Relaxed structures from a DFT study of an O vacancy near the interface of amorphous HfO2 on amorphous InGaZn4O7

They can include metastable forms and reference structures, such as a clean host or a free molecule. Learned potentials proposed many of the starting structures, and made any amorphous part.

A periodic cell (Ga11Hf40In11O156Zn44), relaxed in r2SCAN:
262
Lattice="11 0 0 0 11 0 0 0 26.5684" pbc="T T T"
O 4.325 8.638 0.24
O 2.967 6.555 0.629
O 0.072 7.213 0.563
In 1.491 2.543 0.866
Zn 2.419 8.434 0.924
O 6.722 8.91 0.911
O 9.673 9.509 0.856
Zn 0.044 10.88 1.003
Zn 7.396 7.082 1.127
O 6.171 5.567 1.311
Zn 5.892 1.772 1.454
O 1.357 4.526 1.467
O 1.755 10.064 1.468
O 5.163 10.961 1.526
In 7.91 10.457 1.628
Zn 4.44 6.178 1.88
O 10.855 1.633 1.997
Zn 3.31 0.024 2.159
Zn 10.221 7.967 2.209
O 7.792 1.412 2.33
O 2.64 1.859 2.483
O 5.394 3.261 2.534
Zn 5.434 8.886 2.483
O 8.878 4.125 2.663
Zn 6.906 4.39 2.708
Ga 9.283 2.363 2.769
O 8.48 7.257 2.763
Zn 1.584 5.284 3.215
O 3.543 5.59 3.549
O 7.009 9.869 3.552
Zn 1.002 1.89 3.719
In 3.757 3.275 3.715
O 0.145 6.504 3.655
O 10.341 9.16 3.909
O 3.998 10.52 3.972
In 9.059 5.713 4.111
Ga 4.064 7.399 4.147
Zn 5.785 0.193 4.333
O 1.764 3.595 4.407
O 9.991 1.873 4.489
O 2.327 8.329 4.492
Zn 8.24 8.708 4.478
O 7.085 4.884 4.621
Zn 10.201 10.929 4.694
Ga 0.531 7.933 4.76
O 5.022 2.057 4.994
O 1.301 0.308 5.079
Ga 2.754 10.018 5.171
Zn 6.354 3.36 5.471
O 8.288 7.196 5.66
O 5.086 7.417 5.687
Zn 0.982 4.641 5.917
O 10.001 4.928 5.85
Zn 9.542 3.036 6.095
Zn 6.528 6.149 6.09
O 8.908 10.403 6.059
O 6.024 10.852 6.342
O 0.094 7.961 6.54
Ga 1.198 1.33 6.647
O 2.146 5.962 6.58
Zn 4.674 1.295 6.737
O 7.759 2.413 6.713
Zn 5.376 8.999 6.748
Ga 7.692 0.5 6.909
O 0.423 2.948 6.92
O 5.347 4.505 6.875
O 3.356 9.571 6.874
In 9.48 6.564 7.305
Zn 10.188 9.557 7.331
O 2.863 1.167 7.419
Zn 3.689 5.271 7.441
O 0.15 0.246 7.714
Zn 1.885 7.521 7.689
O 7.628 5.528 7.96
O 6.368 8.353 8.347
In 6.584 3.653 8.413
O 5.257 2.002 8.482
Ga 2.683 10.44 8.456
O 7.73 0.259 8.723
Zn 0.678 3.898 8.695
O 10.682 5.567 8.73
O 9.428 8.389 8.738
O 2.622 4.106 8.941
O 3.554 6.878 8.889
O 1.513 9.039 8.863
Zn 3.339 2.329 9.203
Ga 0.258 0.922 9.436
Zn 4.649 8.362 9.449
Zn 5.773 0.533 9.603
In 6.738 6.459 9.595
O 4.221 10.252 9.593
O 2.055 0.739 9.835
O 10.703 2.598 9.799
In 7.733 9.339 9.786
O 5.385 4.869 10.044
In 10.965 8.942 10.307
Zn 8.301 1.346 10.404
O 7.395 3.103 10.396
O 10.117 10.88 10.383
In 3.328 5.48 10.453
Ga 10.284 5.912 10.464
O 8.433 6.119 10.877
O 6.073 7.992 10.859
O 4.095 2.078 11.042
O 0.542 7.104 11.077
O 6.931 10.981 11.081
Zn 5.602 3.327 11.363
O 8.955 8.863 11.495
In 3.341 10.974 11.521
Zn 8.42 4.263 11.628
O 10.421 4.55 11.725
Zn 10.785 2.628 11.756
O 1.597 9.781 11.931
O 2.293 4.589 12.085
O 3.728 6.868 12.123
Zn 2.079 7.936 12.165
Zn 9.421 10.626 12.241
O 9.098 1.6 12.287
Zn 2.757 2.665 12.388
Zn 8.304 7.382 12.537
Ga 5.182 7.943 12.559
O 4.722 9.732 12.585
Zn 6.391 10.775 12.927
O 1.027 1.825 12.968
Zn 0.581 5.445 13.06
O 5.155 4.002 13.162
O 6.552 7.029 13.425
O 3.716 0.934 13.46
O 8.185 4.108 13.559
Zn 3.502 5.134 13.598
Zn 1.057 10.865 13.681
O 6.549 1.609 13.772
Ga 8.278 2.274 13.849
O 1.391 7.121 13.78
O 9.545 6.673 13.885
O 10.214 9.978 13.878
Zn 6.487 5.087 13.973
Zn 10.75 8.127 14.32
O 7.163 9.592 14.287
O 2.961 3.209 14.398
O 10.938 4.277 14.637
Zn 4.087 10.262 14.599
Hf 4.812 2.234 14.667
O 4.519 8.22 14.744
O 2.187 9.733 14.888
Hf 1.143 2.697 14.975
O 9.312 1.53 15.178
Hf 9.285 5.266 15.339
O 3.119 5.763 15.423
Hf 2.58 7.721 15.421
Hf 8.744 10.333 15.366
Hf 6.504 7.847 15.532
O 0.981 0.865 15.604
O 7.262 5.896 15.613
O 4.771 0.692 16.02
O 5.108 3.765 16.03
O 8.467 8.354 16.118
O 8.202 3.767 16.232
O 0.643 7.956 16.16
O 7.541 0.462 16.553
O 10.245 10.014 16.628
O 1.833 3.317 16.813
Hf 1.308 10.282 16.863
O 5.375 6.566 17.025
O 5.876 9.1 17.024
Hf 3.393 4.629 17.092
O 9.82 6.035 17.127
Hf 8.733 2.073 17.214
O 2.897 8.771 17.198
Hf 6.599 4.712 17.37
Hf 10.088 8.044 17.459
Hf 5.845 0.066 17.663
O 1.936 0.7 18.09
O 10.248 3.523 18.07
Hf 4.461 7.923 18.199
O 10.144 1.041 18.306
O 7.237 2.843 18.326
O 2.962 6.212 18.301
Hf 0.904 2.311 18.517
O 4.877 4.26 18.495
O 7.68 5.787 18.734
O 0.319 9.396 18.656
O 8.744 8.662 18.925
O 7.479 0.266 19.026
O 4.713 9.884 18.967
O 5.087 1.493 19.219
O 2.3 3.792 19.242
Hf 9.552 5.109 19.183
O 0.285 6.851 19.345
Hf 9.354 10.604 19.564
O 5.646 7.436 19.843
Hf 4.178 3.232 20.085
Hf 1.852 5.68 20.067
Hf 7.192 1.977 20.312
Hf 7.659 7.719 20.329
O 8.633 3.628 20.38
Hf 1.055 8.762 20.378
O 0.606 2.001 20.527
Hf 4.333 10.973 20.549
O 2.769 7.581 20.567
O 2.376 10.309 20.556
O 10.93 4.677 20.755
O 8.965 1.109 20.862
O 8.969 6.406 20.938
O 5.888 3.412 21.112
O 10.867 10.343 21.063
O 3.307 1.67 21.178
O 3.577 5.025 21.187
O 8.351 9.508 21.298
O 6.143 0.509 21.447
Hf 9.983 2.734 21.578
Hf 4.677 7.383 21.663
Hf 1.561 0.711 21.825
O 4.68 9.45 21.89
O 10.924 7.999 22.097
O 6.687 8.001 22.202
O 1.406 5.983 22.317
Hf 10.231 5.885 22.444
O 7.844 2.533 22.685
O 5.706 5.885 22.668
Hf 9.835 9.891 22.843
Hf 6.508 10.063 22.772
O 10.829 1.157 22.962
O 1.738 3.322 22.989
Hf 6.538 4.067 22.971
O 1.651 9.734 23.008
Hf 2.982 4.723 23.145
O 10.284 3.943 23.212
O 3.536 7.344 23.346
O 8.261 5.497 23.424
Hf 1.5 7.734 23.496
O 4.623 3.476 23.631
O 8.237 10.9 23.568
O 2.353 1.035 23.765
O 8.773 8.318 23.846
Hf 7.108 7.065 24.111
O 5.694 0.539 24.24
Hf 0.529 2.509 24.486
O 10.95 6.73 24.51
O 5.861 8.787 24.565
Hf 7.741 1.513 24.689
O 10.779 9.665 24.723
Hf 4.043 1.898 24.856
Zn 9.122 4.165 24.907
O 2.508 5.741 24.866
O 7.174 3.59 24.976
Hf 1.802 10.493 24.973
O 9.522 2.115 25.117
O 5.598 6.085 25.279
O 2.149 8.468 25.328
Hf 4.005 7.245 25.41
O 2.404 2.94 25.599
O 10.977 4.136 25.745
Hf 9.834 8.119 25.672
O 3.62 0.038 25.773
O 8.218 6.949 25.922
O 0.782 0.937 26.015
Hf 5.512 10.188 26.116
O 7.272 0.349 26.323
Zn 5.908 4.377 26.3
O 5.137 2.565 26.365
Hf 1.117 5.655 26.387

A periodic cell (Ga11Hf40In11O156Zn44), relaxed in r2SCAN:
262
Lattice="11 0 0 0 11 0 0 0 26.5684" pbc="T T T"
O 4.347 8.649 0.033
O 0.001 7.168 0.569
O 2.94 6.548 0.657
In 1.583 2.501 0.822
O 6.781 8.966 0.797
O 9.695 9.518 0.881
Zn 2.543 8.437 0.986
Zn 0.078 10.867 1.009
Zn 7.32 7.111 1.115
Zn 5.942 1.759 1.389
O 1.349 4.468 1.424
O 6.109 5.596 1.369
O 1.785 10.042 1.484
O 5.202 10.938 1.53
In 7.924 10.483 1.604
O 10.919 1.625 1.998
Zn 3.359 10.993 2.14
Zn 4.551 6.627 2.175
Zn 10.181 7.965 2.183
O 7.855 1.393 2.376
O 2.698 1.834 2.456
Zn 5.458 8.914 2.461
O 5.535 3.158 2.631
O 8.922 4.119 2.658
Zn 6.937 4.43 2.683
Ga 9.341 2.358 2.76
O 8.463 7.236 2.769
Zn 1.567 5.229 3.136
O 7.009 9.855 3.534
O 3.522 5.562 3.598
Zn 1.053 1.834 3.696
In 3.807 3.247 3.661
O 0.156 6.463 3.671
O 10.311 9.144 3.912
O 4.012 10.446 3.969
In 9.09 5.68 4.106
Zn 5.787 0.175 4.316
O 1.8 3.558 4.369
Zn 8.191 8.628 4.406
O 10.037 1.864 4.498
O 7.139 4.839 4.641
O 2.27 8.236 4.576
Zn 10.17 10.92 4.694
Ga 0.445 7.925 4.763
O 5.015 2.005 5.005
Ga 3.49 6.81 4.992
O 1.322 0.252 5.07
Ga 2.775 9.948 5.159
Zn 6.373 3.297 5.408
O 8.312 7.17 5.659
O 5.063 7.322 5.761
Zn 1.042 4.609 5.857
O 10.071 4.92 5.866
Zn 9.579 3.022 6.084
Zn 6.565 6.091 6.093
O 8.929 10.377 6.088
O 6.025 10.803 6.349
O 2.402 5.988 6.355
Ga 1.215 1.292 6.625
O 0.149 7.902 6.581
Zn 4.694 1.268 6.746
O 7.786 2.381 6.711
Zn 5.388 8.959 6.742
Ga 7.699 0.461 6.916
O 0.503 2.947 6.901
O 5.363 4.45 6.861
O 3.306 9.441 6.893
In 9.49 6.545 7.318
O 2.878 1.092 7.407
Zn 10.209 9.536 7.355
Zn 3.759 5.19 7.603
O 0.134 0.258 7.706
Zn 1.959 7.614 7.657
O 7.649 5.495 7.957
O 6.364 8.312 8.348
In 6.626 3.601 8.377
O 5.251 1.983 8.489
Ga 2.686 10.432 8.469
O 7.709 0.237 8.734
Zn 0.659 3.854 8.694
O 10.733 5.559 8.719
O 9.424 8.368 8.746
O 2.619 4.109 8.923
O 3.488 6.866 8.865
O 1.477 9.076 8.882
Zn 3.341 2.317 9.208
Ga 0.256 0.904 9.438
Zn 4.649 8.331 9.453
Zn 5.767 0.516 9.619
In 6.749 6.429 9.593
O 4.215 10.227 9.595
O 2.058 0.757 9.837
O 10.689 2.579 9.798
In 7.722 9.32 9.796
O 5.346 4.874 10.007
In 10.949 8.937 10.337
Zn 8.293 1.33 10.421
O 7.385 3.099 10.384
O 10.106 10.881 10.393
In 3.3 5.493 10.489
Ga 10.305 5.897 10.453
O 8.45 6.105 10.859
O 6.068 7.968 10.854
O 4.092 2.082 11.042
O 0.555 7.092 11.071
O 6.928 10.968 11.097
Zn 5.59 3.342 11.349
O 8.957 8.857 11.5
In 3.336 10.972 11.532
Zn 8.428 4.247 11.619
O 10.427 4.533 11.71
Zn 10.778 2.609 11.764
O 1.585 9.786 11.927
O 2.286 4.583 12.094
O 3.721 6.891 12.102
Zn 2.072 7.949 12.178
O 9.087 1.594 12.302
Zn 9.41 10.619 12.267
Zn 2.755 2.652 12.397
Zn 8.312 7.367 12.532
Ga 5.181 7.947 12.574
O 4.731 9.737 12.575
O 1.026 1.806 12.964
Zn 6.391 10.784 12.952
Zn 0.556 5.447 13.068
O 5.142 4.013 13.151
O 6.566 7.035 13.415
O 3.725 0.932 13.462
O 8.172 4.099 13.541
Zn 3.478 5.105 13.633
Zn 1.047 10.857 13.693
O 6.543 1.618 13.789
O 1.395 7.112 13.777
Ga 8.277 2.269 13.877
O 9.565 6.651 13.856
O 10.211 9.963 13.898
Zn 6.476 5.092 13.96
Zn 10.746 8.109 14.348
O 7.181 9.602 14.302
O 2.95 3.197 14.389
O 10.927 4.251 14.617
Zn 4.085 10.264 14.603
Hf 4.807 2.242 14.685
O 4.534 8.216 14.719
O 2.188 9.723 14.874
Hf 1.132 2.679 14.981
O 9.327 1.527 15.196
Hf 9.267 5.24 15.31
O 3.106 5.757 15.445
Hf 2.591 7.718 15.412
Hf 8.765 10.312 15.412
Hf 6.526 7.856 15.534
O 0.983 0.848 15.611
O 7.253 5.894 15.595
O 4.764 0.697 16.027
O 5.089 3.776 16.043
O 8.483 8.337 16.125
O 8.174 3.747 16.206
O 0.658 7.931 16.159
O 7.543 0.462 16.563
O 10.267 9.979 16.681
O 1.829 3.309 16.8
Hf 1.325 10.261 16.876
O 5.385 6.588 17.015
O 5.889 9.115 17.029
Hf 3.369 4.648 17.138
O 9.788 6.005 17.073
Hf 8.726 2.08 17.234
O 2.928 8.785 17.167
Hf 6.598 4.734 17.364
Hf 10.14 7.986 17.504
Hf 5.84 0.085 17.675
O 1.936 0.688 18.101
O 10.237 3.511 18.058
Hf 4.479 7.944 18.189
O 10.146 1.026 18.31
O 7.247 2.895 18.339
O 2.963 6.256 18.334
Hf 0.899 2.303 18.506
O 4.885 4.305 18.497
O 7.686 5.85 18.729
O 0.44 9.297 18.666
O 8.778 8.678 18.935
O 7.474 0.315 19.031
O 4.713 9.907 18.986
O 5.094 1.522 19.214
O 2.3 3.83 19.193
Hf 9.571 5.124 19.165
O 0.177 6.702 19.203
Hf 9.321 10.629 19.593
O 5.603 7.42 19.845
Hf 4.179 3.271 20.086
Hf 1.796 5.687 20.077
Hf 7.192 2.03 20.333
Hf 7.646 7.681 20.275
O 8.636 3.659 20.396
O 0.6 2.028 20.506
Hf 1.109 8.88 20.46
Hf 4.368 0.022 20.577
O 2.404 10.388 20.641
O 2.701 7.569 20.666
O 10.922 4.68 20.766
O 8.959 1.154 20.872
O 8.952 6.406 20.942
O 5.882 3.465 21.114
O 10.849 10.396 21.059
O 3.332 1.732 21.168
O 3.498 4.959 21.232
O 8.328 9.541 21.298
O 6.157 0.56 21.461
Hf 9.996 2.777 21.576
Hf 4.675 7.4 21.695
Hf 1.577 0.83 21.874
O 4.734 9.461 21.876
O 10.945 7.972 22.049
O 6.717 7.969 22.149
O 1.372 5.915 22.351
Hf 10.175 5.917 22.48
O 7.808 2.571 22.697
O 5.688 5.911 22.678
Hf 6.634 10.023 22.681
O 1.614 3.121 22.872
Hf 9.909 9.909 22.884
O 10.814 1.146 23
Hf 6.483 4.096 23.001
O 1.513 9.717 23.008
Hf 2.829 4.563 23.139
O 10.243 3.963 23.23
O 8.236 5.506 23.444
O 3.56 7.417 23.398
Hf 1.516 7.696 23.479
O 4.559 3.482 23.617
O 8.276 10.915 23.577
O 2.491 0.925 23.736
O 8.842 8.291 23.797
Hf 7.112 7.109 24.12
O 5.693 0.645 24.277
Hf 0.411 2.525 24.531
O 10.939 6.749 24.495
O 6.101 8.94 24.475
Hf 7.71 1.536 24.656
O 2.438 5.697 24.822
O 10.735 9.741 24.795
Hf 4.061 1.881 24.867
Zn 9.045 4.216 24.937
O 7.099 3.599 25.006
Hf 1.814 10.471 24.977
O 9.477 2.147 25.171
O 5.622 6.133 25.279
O 2.074 8.442 25.33
Hf 3.927 7.126 25.446
O 2.324 2.979 25.476
O 10.899 4.188 25.739
Hf 9.838 8.13 25.67
O 3.612 0.068 25.837
O 8.213 6.973 25.92
O 0.799 0.941 26.01
Hf 5.546 10.206 26.059
O 7.235 0.485 26.363
O 4.995 2.654 26.442
Zn 5.847 4.423 26.366
Hf 1.084 5.659 26.392

A periodic cell (Ga11Hf40In11O156Zn44, charge +1, net moment 1 μB), relaxed in r2SCAN:
262
Lattice="11 0 0 0 11 0 0 0 26.5684" pbc="T T T"
O 4.347 8.719 0.448
O 0.138 7.254 0.59
O 3.037 6.536 0.683
In 1.42 2.559 0.857
O 6.759 9.022 0.881
O 9.666 9.521 0.853
Zn 2.379 8.381 0.985
Zn 0.035 10.887 0.971
Zn 7.341 7.167 1.13
O 6.165 5.625 1.307
O 1.418 4.536 1.448
O 1.728 10.053 1.439
O 5.148 0.155 1.473
Zn 5.841 1.966 1.474
In 7.957 10.568 1.598
Zn 4.308 5.585 1.873
Zn 3.266 0.063 2.019
O 10.771 1.637 1.971
Zn 10.173 7.959 2.194
O 7.678 1.516 2.341
Zn 5.391 9.3 2.324
O 5.126 3.537 2.443
O 2.568 1.824 2.486
O 8.84 4.153 2.65
Zn 6.859 4.435 2.703
Ga 9.227 2.392 2.78
O 8.432 7.271 2.776
Zn 1.428 5.226 3.199
O 7.021 9.915 3.506
O 3.405 5.569 3.621
Zn 0.923 1.811 3.692
O 0.062 6.491 3.67
In 3.643 3.181 3.794
O 4.091 10.205 3.759
O 10.296 9.159 3.897
In 9.009 5.701 4.128
Zn 5.783 0.173 4.332
O 1.648 3.555 4.383
Zn 8.175 8.671 4.435
O 9.945 1.844 4.485
O 2.237 8.211 4.541
O 7.048 4.825 4.62
Zn 10.14 10.91 4.704
Ga 0.407 7.936 4.772
O 5.003 1.97 4.927
O 1.371 0.255 5.018
Ga 3.416 6.781 5.04
Ga 2.808 9.924 5.051
Zn 6.346 3.287 5.478
O 5.038 7.346 5.635
O 8.239 7.171 5.653
Zn 0.956 4.609 5.907
O 9.993 4.915 5.871
Zn 9.539 3.009 6.112
Zn 6.502 6.093 6.098
O 8.894 10.325 6.068
O 6.018 10.802 6.31
O 2.345 5.953 6.385
Ga 1.213 1.289 6.594
O 0.098 7.868 6.577
Zn 4.681 1.232 6.737
O 7.749 2.362 6.699
Zn 5.361 8.942 6.728
O 3.384 9.57 6.788
Ga 7.689 0.442 6.904
O 0.449 2.928 6.903
O 5.321 4.442 6.852
In 9.428 6.546 7.325
O 2.864 1.145 7.393
Zn 10.201 9.524 7.363
Zn 3.719 5.145 7.635
O 0.11 0.256 7.655
Zn 1.778 7.439 7.783
O 7.617 5.477 7.948
O 6.332 8.279 8.316
In 6.595 3.593 8.403
Ga 2.684 10.415 8.408
O 5.239 1.965 8.469
O 7.696 0.217 8.716
Zn 0.635 3.852 8.699
O 10.794 5.618 8.692
O 9.409 8.354 8.744
O 1.456 9.066 8.814
O 2.59 4.09 8.942
O 3.434 6.838 8.87
Zn 3.318 2.294 9.195
Ga 0.242 0.902 9.395
Zn 4.622 8.304 9.423
Zn 5.755 0.492 9.597
In 6.739 6.412 9.6
O 4.198 10.204 9.559
O 2.04 0.721 9.797
O 10.669 2.572 9.785
In 7.709 9.302 9.786
O 5.328 4.857 9.999
In 10.962 8.948 10.337
Zn 8.28 1.329 10.402
O 7.379 3.099 10.397
Ga 10.322 5.91 10.44
O 10.099 10.875 10.357
In 3.287 5.471 10.508
O 8.463 6.107 10.844
O 6.053 7.969 10.831
O 4.076 2.069 11.026
O 0.58 7.101 11.056
O 6.92 10.962 11.079
Zn 5.584 3.321 11.353
O 8.957 8.854 11.493
In 3.333 10.962 11.502
Zn 8.441 4.253 11.616
Zn 10.789 2.61 11.747
O 10.443 4.541 11.694
O 1.585 9.781 11.919
O 2.281 4.573 12.121
O 3.727 6.872 12.118
Zn 2.085 7.946 12.185
Zn 9.408 10.625 12.233
O 9.095 1.596 12.276
Zn 2.762 2.642 12.406
Zn 8.323 7.365 12.532
Ga 5.187 7.941 12.553
O 4.717 9.726 12.569
Zn 6.382 10.78 12.929
O 1.023 1.821 12.975
Zn 0.563 5.447 13.072
O 5.155 4.006 13.152
O 3.731 0.936 13.446
O 6.565 7.032 13.408
O 8.199 4.114 13.548
Zn 3.502 5.114 13.628
Zn 1.054 10.869 13.687
O 6.559 1.613 13.772
Ga 8.287 2.281 13.842
O 1.396 7.123 13.79
O 9.573 6.667 13.871
O 10.216 9.982 13.869
Zn 6.499 5.087 13.958
Zn 10.76 8.136 14.325
O 7.16 9.6 14.288
O 2.968 3.199 14.412
O 10.94 4.279 14.645
Zn 4.09 10.264 14.589
Hf 4.824 2.231 14.671
O 4.528 8.219 14.736
O 2.194 9.738 14.886
Hf 1.145 2.699 14.983
O 9.328 1.539 15.169
Hf 9.297 5.279 15.348
O 3.123 5.767 15.437
Hf 2.59 7.727 15.428
Hf 8.749 10.342 15.356
Hf 6.509 7.853 15.525
O 0.99 0.869 15.612
O 7.272 5.903 15.601
O 4.78 0.69 16.017
O 5.118 3.768 16.03
O 8.482 8.358 16.104
O 8.221 3.777 16.229
O 0.654 7.977 16.169
O 7.554 0.475 16.546
O 10.248 10.031 16.627
O 1.841 3.323 16.82
Hf 1.318 10.29 16.869
O 5.393 6.574 17.03
O 5.892 9.106 17.021
Hf 3.408 4.627 17.098
O 9.841 6.052 17.136
Hf 8.757 2.08 17.201
O 2.914 8.776 17.203
Hf 6.613 4.721 17.365
Hf 10.086 8.067 17.45
Hf 5.863 0.07 17.656
O 1.951 0.707 18.096
O 10.265 3.536 18.074
Hf 4.48 7.93 18.207
O 10.165 1.057 18.307
O 7.259 2.845 18.317
O 2.986 6.217 18.306
Hf 0.925 2.322 18.521
O 4.898 4.264 18.497
O 7.697 5.778 18.731
O 0.313 9.42 18.666
O 8.751 8.671 18.926
O 7.502 0.266 19.02
O 4.731 9.894 18.965
O 5.106 1.506 19.218
O 2.327 3.802 19.25
Hf 9.566 5.118 19.181
O 0.334 6.885 19.383
Hf 9.384 10.614 19.56
O 5.683 7.468 19.858
Hf 4.202 3.246 20.092
Hf 1.896 5.697 20.068
Hf 7.218 1.988 20.283
O 8.65 3.643 20.381
Hf 7.686 7.75 20.35
Hf 1.072 8.761 20.376
O 0.631 2.017 20.539
O 2.394 10.316 20.549
Hf 4.346 10.989 20.538
O 2.814 7.607 20.56
O 10.957 4.695 20.76
O 8.988 1.121 20.854
O 8.998 6.427 20.939
O 5.921 3.416 21.112
O 10.896 10.35 21.079
O 3.325 1.681 21.187
O 3.625 5.06 21.18
O 8.389 9.519 21.304
O 6.169 0.527 21.436
Hf 10 2.746 21.578
Hf 4.698 7.425 21.671
Hf 1.582 0.709 21.82
O 4.689 9.487 21.905
O 10.955 8.021 22.133
O 6.7 8.055 22.243
O 1.452 6.027 22.324
Hf 10.286 5.903 22.423
O 7.897 2.553 22.689
O 5.747 5.91 22.66
Hf 9.852 9.903 22.849
Hf 6.506 10.121 22.777
Hf 6.588 4.097 22.946
O 10.86 1.186 22.961
O 1.717 9.754 23.031
O 1.829 3.417 23.053
O 10.334 3.962 23.211
Hf 3.079 4.819 23.159
O 8.306 5.54 23.428
O 3.584 7.35 23.372
Hf 1.548 7.76 23.525
O 4.683 3.518 23.636
O 8.257 10.921 23.569
O 2.35 1.082 23.776
O 8.789 8.35 23.877
Hf 7.132 7.086 24.111
O 5.714 0.553 24.238
Hf 0.585 2.544 24.462
O 0.003 6.745 24.554
O 5.787 8.782 24.641
Hf 7.797 1.563 24.667
O 10.828 9.662 24.728
Hf 4.041 1.966 24.852
Zn 9.176 4.201 24.905
O 2.575 5.802 24.901
O 7.23 3.635 24.958
Hf 1.831 10.52 24.985
O 9.567 2.146 25.115
O 5.618 6.128 25.275
O 2.234 8.502 25.362
Hf 4.074 7.34 25.491
O 2.432 2.959 25.64
Hf 9.855 8.131 25.682
O 3.644 0.088 25.774
O 0.021 4.154 25.764
O 8.226 6.983 25.948
O 0.795 0.958 26.017
Hf 5.549 10.275 26.087
Zn 5.975 4.443 26.247
O 7.301 0.405 26.299
O 5.176 2.643 26.335
Hf 1.16 5.687 26.364
